Relaxed structures: Fm-3m Au(111) on R-3m NaYS2(0001)

7 cells of Au(111) on 4 of NaYS2(0001), with [12-3] along [1-210]; the film is strained by +2.9% and +2.9% in the plane and −3.8% along its normal. The learned potential PET-MAD placed the film on the substrate, for up to three pairs of terminations. DFT then relaxed up to 6 Å on each side of the interface, with the rest of the substrate held and the rest of the film rigid, and the same atoms of each slab alone.

The interface (Au35Na12S24Y12), relaxed in r2SCAN+rVV10:
83
Lattice="-7.9174 0 0 3.9587 -6.8567 0 0 0 44.8" pbc="T T F"
Na -2.009 -3.445 7.115
Na -3.988 -0.017 7.115
S -3.95 -4.564 8.525
S -0.016 -4.58 8.464
S -1.995 -1.152 8.464
S -5.93 -1.136 8.525
Y -2.002 -5.727 10.043
Y 1.997 -5.706 9.977
Y -3.981 -2.298 10.043
Y 0.018 -2.277 9.977
S 0.021 -6.843 11.518
S -1.959 -3.414 11.518
S 1.956 -3.441 11.52
S -0.023 -0.012 11.52
Na -3.959 -4.571 13.296
Na 0 -4.571 13.296
Na -5.938 -1.143 13.296
Na -1.979 -1.143 13.296
S -1.979 -5.714 15.058
S 1.979 -5.714 15.058
S -3.959 -2.286 15.058
S 0 -2.286 15.058
Y -1.979 -3.428 16.573
Y 1.979 -3.428 16.573
Y -3.959 0 16.573
Y 0 0 16.573
S -3.959 -4.571 18.089
S 0 -4.571 18.089
S -5.938 -1.143 18.089
S -1.979 -1.143 18.089
Na -1.979 -5.714 19.851
Na 1.979 -5.714 19.851
Na -3.959 -2.286 19.851
Na 0 -2.286 19.851
S -5.932 -3.427 21.627
S -1.989 -3.436 21.64
S -7.909 -0.001 21.628
S -3.969 -0.008 21.64
Y 0.016 -4.563 23.144
Y -1.963 -1.134 23.147
Y -3.985 -4.588 23.166
Y -5.96 -1.161 23.167
S -1.992 -5.723 24.654
S 1.975 -5.715 24.658
S -3.962 -2.299 24.662
S 0.003 -2.282 24.666
Na -1.956 -3.451 26.042
Na -3.971 -0.006 26.04
Au 1.953 -3.682 28.349
Au -0.349 -1.867 28.333
Au 1.631 -6.62 28.442
Au -3.613 -5.473 28.368
Au -3.292 -2.501 28.44
Au -0.741 -4.8 28.458
Au -5.576 -0.722 28.459
Au -0.282 -6.373 30.724
Au 2.531 -5.278 30.722
Au -2.557 -4.322 30.695
Au 0.254 -3.376 30.71
Au -4.903 -2.38 30.735
Au -1.986 -1.439 30.714
Au -7.181 -0.386 30.707
Au -2.049 -5.995 32.987
Au 0.779 -5.015 32.987
Au -4.311 -4.035 32.987
Au -1.483 -3.056 32.987
Au -6.573 -2.076 32.987
Au -3.745 -1.097 32.987
Au -0.917 -0.117 32.987
Au 1.345 -6.649 35.263
Au -3.745 -5.669 35.263
Au -0.917 -4.69 35.263
Au 1.91 -3.71 35.263
Au -3.179 -2.731 35.263
Au -0.352 -1.751 35.263
Au -5.441 -0.771 35.263
Au -0.35 -6.318 37.586
Au 2.478 -5.339 37.586
Au -2.612 -4.359 37.586
Au 0.215 -3.38 37.586
Au -4.874 -2.4 37.586
Au -2.047 -1.421 37.586
Au -7.136 -0.441 37.586

The strained slab of Fm-3m Au(111) alone (Au35), relaxed in r2SCAN+rVV10:
35
Lattice="-7.9174 0 0 3.9587 -6.8567 0 0 0 22.4" pbc="T T F"
Au 1.378 -6.63 6.603
Au -3.711 -5.65 6.603
Au -0.884 -4.671 6.603
Au 1.944 -3.691 6.603
Au -3.146 -2.712 6.603
Au -0.318 -1.732 6.603
Au -5.408 -0.753 6.603
Au -0.32 -6.301 8.92
Au 2.508 -5.322 8.92
Au -2.582 -4.342 8.92
Au 0.246 -3.363 8.92
Au -4.844 -2.383 8.92
Au -2.016 -1.404 8.92
Au -7.106 -0.424 8.92
Au -2.017 -5.972 11.198
Au 0.811 -4.992 11.198
Au -4.279 -4.013 11.198
Au -1.451 -3.033 11.198
Au -6.541 -2.054 11.198
Au -3.714 -1.074 11.198
Au -0.886 -0.095 11.198
Au 1.376 -6.626 13.474
Au -3.713 -5.647 13.474
Au -0.886 -4.667 13.474
Au 1.942 -3.688 13.474
Au -3.148 -2.708 13.474
Au -0.32 -1.728 13.474
Au -5.41 -0.749 13.474
Au -0.318 -6.296 15.797
Au 2.509 -5.316 15.797
Au -2.581 -4.337 15.797
Au 0.247 -3.357 15.797
Au -4.843 -2.378 15.797
Au -2.015 -1.398 15.797
Au -7.105 -0.419 15.797
